Relaxed structures from a DFT study of the fcc Cu(111) / 3 H atoms per nm² / fcc Cu(111) junction

They can include metastable forms and reference structures, such as a clean host or a free molecule. Learned potentials proposed many of the starting structures, and made any amorphous part.

One of the parted halves (Cu60H2), relaxed in r2SCAN with the first 24 atoms held:
62
Lattice="8.7588 0 0 -4.3794 7.5854 0 0 0 32" pbc="T T F"
Cu 0.029 0.005 23.052
Cu 4.409 0.005 23.052
Cu 2.219 1.269 23.052
Cu 6.598 1.269 23.052
Cu 0.029 2.533 23.052
Cu 4.409 2.533 23.052
Cu -2.16 3.797 23.052
Cu 2.219 3.797 23.052
Cu 0.029 5.061 23.052
Cu 4.409 5.061 23.052
Cu -2.16 6.326 23.052
Cu 2.219 6.326 23.052
Cu 2.949 0.005 25.116
Cu 7.328 0.005 25.116
Cu 0.759 1.269 25.116
Cu 5.139 1.269 25.116
Cu -1.43 2.533 25.116
Cu 2.949 2.533 25.116
Cu 0.759 3.797 25.116
Cu 5.139 3.797 25.116
Cu -1.43 5.061 25.116
Cu 2.949 5.061 25.116
Cu -3.62 6.326 25.116
Cu 0.759 6.326 25.116
H 0.722 3.79 15.894
H 3.713 3.794 15.908
Cu 2.214 3.794 16.773
Cu 0.027 0.001 16.907
Cu 2.219 1.223 16.914
Cu 6.598 1.276 16.91
Cu 0.04 2.534 16.856
Cu 4.4 2.53 16.856
Cu -2.165 3.793 16.92
Cu 0.041 5.051 16.857
Cu 4.4 5.056 16.858
Cu -2.16 6.31 16.913
Cu 2.219 6.364 16.912
Cu 0.026 7.584 16.905
Cu 2.943 0.003 18.949
Cu 7.322 0.001 18.949
Cu 0.75 1.278 18.93
Cu 5.118 1.286 18.925
Cu -1.426 2.534 18.934
Cu 2.931 2.539 18.934
Cu -1.425 5.054 18.934
Cu 2.932 5.052 18.934
Cu -3.638 6.303 18.927
Cu 0.751 6.313 18.93
Cu 0.774 3.796 18.955
Cu 5.136 3.794 18.959
Cu 1.481 0.001 20.984
Cu 5.861 0.006 20.984
Cu -0.704 1.266 20.994
Cu 3.675 1.27 20.999
Cu 1.486 2.529 21.006
Cu 5.87 2.53 21
Cu -0.704 3.796 20.994
Cu 3.675 3.795 20.998
Cu -2.889 5.06 21
Cu 1.486 5.064 21.007
Cu -0.704 6.326 20.993
Cu 3.675 6.322 20.999

One of the parted halves (Cu60H2), relaxed in r2SCAN with the first 24 atoms held:
62
Lattice="8.7588 0 0 -4.3794 7.5854 0 0 0 32" pbc="T T F"
Cu 2.92 0 6.5
Cu 7.299 0 6.5
Cu 0.73 1.264 6.5
Cu 5.109 1.264 6.5
Cu -1.46 2.528 6.5
Cu 2.92 2.528 6.5
Cu 0.73 3.793 6.5
Cu 5.109 3.793 6.5
Cu -1.46 5.057 6.5
Cu 2.92 5.057 6.5
Cu -3.65 6.321 6.5
Cu 0.73 6.321 6.5
Cu 1.46 0 8.564
Cu 5.839 0 8.564
Cu -0.73 1.264 8.564
Cu 3.65 1.264 8.564
Cu 1.46 2.528 8.564
Cu 5.839 2.528 8.564
Cu -0.73 3.793 8.564
Cu 3.65 3.793 8.564
Cu -2.92 5.057 8.564
Cu 1.46 5.057 8.564
Cu -0.73 6.321 8.564
Cu 3.65 6.321 8.564
Cu 0 -0.001 10.623
Cu 4.376 0 10.61
Cu 2.191 1.26 10.625
Cu 6.574 1.268 10.627
Cu -0.006 2.529 10.625
Cu 4.381 2.529 10.622
Cu -2.187 3.791 10.613
Cu 2.191 3.795 10.611
Cu 0.001 5.057 10.622
Cu 4.373 5.057 10.626
Cu -2.188 6.326 10.626
Cu 2.194 6.317 10.627
Cu 2.947 0.001 12.723
Cu 7.303 0 12.671
Cu 0.734 1.263 12.669
Cu 5.114 1.263 12.664
Cu -1.465 2.546 12.723
Cu 2.923 2.531 12.664
Cu 0.737 3.79 12.664
Cu 5.117 3.795 12.666
Cu 2.915 5.04 12.721
Cu -1.455 5.055 12.666
Cu -3.645 6.322 12.669
Cu 0.735 6.322 12.665
Cu 1.46 -0.001 14.712
Cu 5.862 0 14.694
Cu -0.727 1.261 14.716
Cu 1.449 2.508 14.692
Cu -2.93 5.076 14.695
Cu 3.653 6.323 14.714
Cu 3.659 1.264 14.766
Cu 5.839 2.534 14.765
Cu -0.731 3.798 14.77
Cu 3.648 3.785 14.764
Cu 1.458 5.05 14.762
Cu -0.72 6.321 14.766
H 4.385 2.524 15.695
H 0.005 5.06 15.696

One of the parted halves (Cu60H), relaxed in r2SCAN with the first 24 atoms held:
61
Lattice="8.7588 0 0 -4.3794 7.5854 0 0 0 32" pbc="T T F"
Cu 2.92 0 6.5
Cu 7.299 0 6.5
Cu 0.73 1.264 6.5
Cu 5.109 1.264 6.5
Cu -1.46 2.528 6.5
Cu 2.92 2.528 6.5
Cu 0.73 3.793 6.5
Cu 5.109 3.793 6.5
Cu -1.46 5.057 6.5
Cu 2.92 5.057 6.5
Cu -3.65 6.321 6.5
Cu 0.73 6.321 6.5
Cu 1.46 0 8.564
Cu 5.839 0 8.564
Cu -0.73 1.264 8.564
Cu 3.65 1.264 8.564
Cu 1.46 2.528 8.564
Cu 5.839 2.528 8.564
Cu -0.73 3.793 8.564
Cu 3.65 3.793 8.564
Cu -2.92 5.057 8.564
Cu 1.46 5.057 8.564
Cu -0.73 6.321 8.564
Cu 3.65 6.321 8.564
Cu 0.005 0.002 10.617
Cu 4.386 0 10.618
Cu 2.193 1.265 10.617
Cu 6.574 1.265 10.625
Cu 0.007 2.524 10.633
Cu 4.387 2.534 10.633
Cu -2.186 3.792 10.617
Cu 2.195 3.793 10.625
Cu 0.007 5.058 10.618
Cu 4.385 5.056 10.617
Cu -2.184 6.322 10.62
Cu 2.19 6.322 10.631
Cu 2.932 0.002 12.672
Cu 7.312 0.002 12.675
Cu 0.753 1.246 12.705
Cu 5.12 1.265 12.677
Cu -1.449 2.529 12.677
Cu 2.93 2.529 12.677
Cu 0.741 3.794 12.677
Cu 5.132 3.812 12.706
Cu -1.447 5.056 12.672
Cu 2.933 5.057 12.675
Cu -3.637 6.322 12.672
Cu 0.72 6.322 12.701
Cu 5.842 0.005 14.718
Cu -0.723 1.259 14.721
Cu 3.668 1.286 14.712
Cu 1.473 2.527 14.723
Cu 5.853 2.531 14.723
Cu -0.711 3.773 14.712
Cu 3.657 3.8 14.721
Cu 1.463 5.054 14.718
Cu 3.635 6.322 14.708
Cu -2.909 5.062 14.778
Cu -0.727 6.322 14.771
Cu -2.91 7.582 14.778
H -2.178 6.322 15.714

One of the parted halves (Cu60H), relaxed in r2SCAN with the first 24 atoms held:
61
Lattice="8.7588 0 0 -4.3794 7.5854 0 0 0 32" pbc="T T F"
Cu 0.029 0.005 23.052
Cu 4.409 0.005 23.052
Cu 2.219 1.269 23.052
Cu 6.598 1.269 23.052
Cu 0.029 2.533 23.052
Cu 4.409 2.533 23.052
Cu -2.16 3.797 23.052
Cu 2.219 3.797 23.052
Cu 0.029 5.061 23.052
Cu 4.409 5.061 23.052
Cu -2.16 6.326 23.052
Cu 2.219 6.326 23.052
Cu 2.949 0.005 25.116
Cu 7.328 0.005 25.116
Cu 0.759 1.269 25.116
Cu 5.139 1.269 25.116
Cu -1.43 2.533 25.116
Cu 2.949 2.533 25.116
Cu 0.759 3.797 25.116
Cu 5.139 3.797 25.116
Cu -1.43 5.061 25.116
Cu 2.949 5.061 25.116
Cu -3.62 6.326 25.116
Cu 0.759 6.326 25.116
H -0.708 3.797 15.909
Cu 0.027 2.538 16.843
Cu 0.026 5.056 16.846
Cu 0.022 0.007 16.9
Cu 4.401 0.002 16.897
Cu 6.586 1.249 16.909
Cu 2.218 1.275 16.902
Cu 4.412 2.529 16.903
Cu -2.157 3.797 16.852
Cu 2.241 3.798 16.914
Cu 4.412 5.066 16.906
Cu -2.173 6.345 16.911
Cu 2.218 6.32 16.902
Cu 2.944 0.004 18.944
Cu 7.323 0.006 18.944
Cu 0.741 1.289 18.915
Cu 5.131 1.27 18.944
Cu -1.439 2.531 18.949
Cu 2.94 2.533 18.946
Cu 5.153 3.797 18.921
Cu -1.438 5.062 18.95
Cu 2.941 5.064 18.947
Cu -3.625 6.325 18.946
Cu 0.742 6.309 18.916
Cu 0.753 3.799 18.95
Cu 1.483 0.01 20.987
Cu 5.864 0 20.987
Cu -0.702 1.269 21.001
Cu 3.676 1.269 20.995
Cu 1.485 2.533 21.002
Cu 5.864 2.533 21.001
Cu -0.705 3.798 21
Cu 3.68 3.797 20.988
Cu -2.896 5.061 21.002
Cu 1.486 5.063 21.002
Cu -0.703 6.327 21.001
Cu 3.676 6.326 20.995

One of the parted halves (Cu60H2), relaxed in r2SCAN with the first 24 atoms held:
62
Lattice="8.7588 0 0 -4.3794 7.5854 0 0 0 32" pbc="T T F"
Cu 0.029 0.005 23.052
Cu 4.409 0.005 23.052
Cu 2.219 1.269 23.052
Cu 6.598 1.269 23.052
Cu 0.029 2.533 23.052
Cu 4.409 2.533 23.052
Cu -2.16 3.797 23.052
Cu 2.219 3.797 23.052
Cu 0.029 5.061 23.052
Cu 4.409 5.061 23.052
Cu -2.16 6.326 23.052
Cu 2.219 6.326 23.052
Cu 2.949 0.005 25.116
Cu 7.328 0.005 25.116
Cu 0.759 1.269 25.116
Cu 5.139 1.269 25.116
Cu -1.43 2.533 25.116
Cu 2.949 2.533 25.116
Cu 0.759 3.797 25.116
Cu 5.139 3.797 25.116
Cu -1.43 5.061 25.116
Cu 2.949 5.061 25.116
Cu -3.62 6.326 25.116
Cu 0.759 6.326 25.116
H 5.15 1.301 15.888
H -0.724 6.3 15.9
Cu 4.404 0.01 16.769
Cu 0.023 0.009 16.916
Cu 2.178 1.292 16.918
Cu 6.58 1.263 16.856
Cu 0.011 2.54 16.91
Cu 4.4 2.523 16.854
Cu -2.165 3.802 16.917
Cu 2.216 3.802 16.913
Cu 0.028 5.073 16.851
Cu 4.413 5.057 16.911
Cu -2.16 6.335 16.861
Cu 2.247 6.307 16.917
Cu 2.952 0.013 18.934
Cu 7.308 0.018 18.935
Cu -1.449 2.527 18.934
Cu 2.952 2.533 18.934
Cu 0.737 3.823 18.925
Cu 5.126 3.787 18.931
Cu -3.604 6.327 18.93
Cu 0.748 6.343 18.932
Cu 0.751 1.272 18.95
Cu 5.117 1.253 18.952
Cu -1.44 5.059 18.956
Cu 2.94 5.066 18.952
Cu 1.486 0.007 20.996
Cu 5.867 0.003 21.009
Cu -0.703 1.27 20.995
Cu 3.67 1.271 21.007
Cu 1.485 2.541 20.982
Cu 5.864 2.533 20.995
Cu -0.705 3.794 21
Cu 3.673 3.799 20.995
Cu -2.9 5.058 20.999
Cu 1.483 5.065 20.999
Cu -0.705 6.327 20.997
Cu 3.68 6.331 20.984

One of the parted halves (Cu60H2), relaxed in r2SCAN with the first 24 atoms held:
62
Lattice="8.7588 0 0 -4.3794 7.5854 0 0 0 32" pbc="T T F"
Cu 2.92 0 6.5
Cu 7.299 0 6.5
Cu 0.73 1.264 6.5
Cu 5.109 1.264 6.5
Cu -1.46 2.528 6.5
Cu 2.92 2.528 6.5
Cu 0.73 3.793 6.5
Cu 5.109 3.793 6.5
Cu -1.46 5.057 6.5
Cu 2.92 5.057 6.5
Cu -3.65 6.321 6.5
Cu 0.73 6.321 6.5
Cu 1.46 0 8.564
Cu 5.839 0 8.564
Cu -0.73 1.264 8.564
Cu 3.65 1.264 8.564
Cu 1.46 2.528 8.564
Cu 5.839 2.528 8.564
Cu -0.73 3.793 8.564
Cu 3.65 3.793 8.564
Cu -2.92 5.057 8.564
Cu 1.46 5.057 8.564
Cu -0.73 6.321 8.564
Cu 3.65 6.321 8.564
Cu 0.001 0.001 10.622
Cu 4.374 0.001 10.625
Cu 2.192 1.265 10.612
Cu 6.572 1.267 10.612
Cu -0.005 2.531 10.625
Cu 4.381 2.53 10.622
Cu -2.184 3.789 10.627
Cu 2.192 3.801 10.623
Cu 0.001 5.058 10.623
Cu 4.377 5.058 10.61
Cu -2.185 6.326 10.628
Cu 2.192 6.317 10.625
Cu 2.916 0.022 12.723
Cu 7.303 0.004 12.665
Cu 0.737 1.269 12.665
Cu 5.117 1.266 12.664
Cu 2.924 2.533 12.664
Cu 7.296 2.513 12.722
Cu 0.737 3.796 12.667
Cu 5.117 3.798 12.665
Cu -1.452 5.058 12.671
Cu 2.949 5.061 12.722
Cu -3.643 6.322 12.666
Cu 0.736 6.322 12.668
Cu 1.451 2.551 14.692
Cu -0.723 3.798 14.716
Cu -2.894 5.061 14.696
Cu 1.462 5.06 14.709
Cu -0.724 6.323 14.712
Cu 1.452 7.57 14.69
Cu 1.459 0.01 14.765
Cu 3.65 1.276 14.765
Cu 8.029 1.262 14.768
Cu 5.841 2.525 14.763
Cu 3.661 3.795 14.764
Cu 3.661 6.324 14.767
H 4.387 2.536 15.694
H -4.373 7.585 15.696

One of the parted halves (Cu60), relaxed in r2SCAN with the first 24 atoms held:
60
Lattice="8.7588 0 0 -4.3794 7.5854 0 0 0 32" pbc="T T F"
Cu 0.029 0.005 23.052
Cu 4.409 0.005 23.052
Cu 2.219 1.269 23.052
Cu 6.598 1.269 23.052
Cu 0.029 2.533 23.052
Cu 4.409 2.533 23.052
Cu -2.16 3.797 23.052
Cu 2.219 3.797 23.052
Cu 0.029 5.061 23.052
Cu 4.409 5.061 23.052
Cu -2.16 6.326 23.052
Cu 2.219 6.326 23.052
Cu 2.949 0.005 25.116
Cu 7.328 0.005 25.116
Cu 0.759 1.269 25.116
Cu 5.139 1.269 25.116
Cu -1.43 2.533 25.116
Cu 2.949 2.533 25.116
Cu 0.759 3.797 25.116
Cu 5.139 3.797 25.116
Cu -1.43 5.061 25.116
Cu 2.949 5.061 25.116
Cu -3.62 6.326 25.116
Cu 0.759 6.326 25.116
Cu 0.026 0.004 16.893
Cu 4.405 0.004 16.893
Cu 2.215 1.269 16.893
Cu 6.595 1.269 16.893
Cu 0.025 2.533 16.893
Cu 4.405 2.533 16.893
Cu -2.164 3.797 16.893
Cu 2.215 3.797 16.893
Cu 0.026 5.061 16.893
Cu 4.405 5.061 16.893
Cu -2.164 6.326 16.893
Cu 2.215 6.326 16.893
Cu 2.939 0.004 18.937
Cu 7.319 0.005 18.937
Cu 0.749 1.269 18.937
Cu 5.128 1.269 18.937
Cu -1.44 2.533 18.937
Cu 2.939 2.533 18.937
Cu 0.749 3.797 18.936
Cu 5.129 3.797 18.937
Cu -1.441 5.061 18.937
Cu 2.939 5.061 18.937
Cu -3.63 6.326 18.937
Cu 0.749 6.326 18.937
Cu 1.484 0.004 20.995
Cu 5.864 0.005 20.995
Cu -0.705 1.269 20.995
Cu 3.674 1.269 20.995
Cu 1.484 2.533 20.995
Cu 5.864 2.533 20.995
Cu -0.705 3.797 20.995
Cu 3.674 3.797 20.995
Cu -2.895 5.061 20.995
Cu 1.485 5.061 20.995
Cu -0.705 6.326 20.995
Cu 3.674 6.326 20.995

One of the parted halves (Cu60H), relaxed in r2SCAN with the first 24 atoms held:
61
Lattice="8.7588 0 0 -4.3794 7.5854 0 0 0 32" pbc="T T F"
Cu 0.029 0.005 23.052
Cu 4.409 0.005 23.052
Cu 2.219 1.269 23.052
Cu 6.598 1.269 23.052
Cu 0.029 2.533 23.052
Cu 4.409 2.533 23.052
Cu -2.16 3.797 23.052
Cu 2.219 3.797 23.052
Cu 0.029 5.061 23.052
Cu 4.409 5.061 23.052
Cu -2.16 6.326 23.052
Cu 2.219 6.326 23.052
Cu 2.949 0.005 25.116
Cu 7.328 0.005 25.116
Cu 0.759 1.269 25.116
Cu 5.139 1.269 25.116
Cu -1.43 2.533 25.116
Cu 2.949 2.533 25.116
Cu 0.759 3.797 25.116
Cu 5.139 3.797 25.116
Cu -1.43 5.061 25.116
Cu 2.949 5.061 25.116
Cu -3.62 6.326 25.116
Cu 0.759 6.326 25.116
H 3.675 3.798 15.912
Cu 4.405 2.537 16.844
Cu 4.406 5.057 16.846
Cu 0.022 0.002 16.9
Cu 4.401 0.007 16.897
Cu 2.207 1.248 16.91
Cu 6.596 1.275 16.901
Cu 0.032 2.529 16.904
Cu -2.14 3.797 16.914
Cu 2.222 3.798 16.854
Cu 0.032 5.065 16.905
Cu -2.162 6.319 16.903
Cu 2.206 6.346 16.91
Cu 2.944 0.004 18.944
Cu 7.322 0.005 18.944
Cu 0.753 1.27 18.944
Cu 5.119 1.288 18.916
Cu -1.44 2.532 18.946
Cu 2.941 2.532 18.95
Cu 0.773 3.798 18.921
Cu -1.439 5.061 18.946
Cu -3.637 6.307 18.918
Cu 0.754 6.327 18.944
Cu 5.131 3.797 18.95
Cu 2.942 5.065 18.95
Cu 1.484 0 20.987
Cu 5.864 0.01 20.987
Cu -0.703 1.269 20.994
Cu 3.677 1.268 21.002
Cu 1.484 2.534 21.001
Cu 5.865 2.531 21.003
Cu -0.699 3.797 20.988
Cu 3.674 3.797 21
Cu -2.894 5.062 21.003
Cu 1.484 5.062 21.001
Cu -0.704 6.326 20.994
Cu 3.677 6.327 21.002
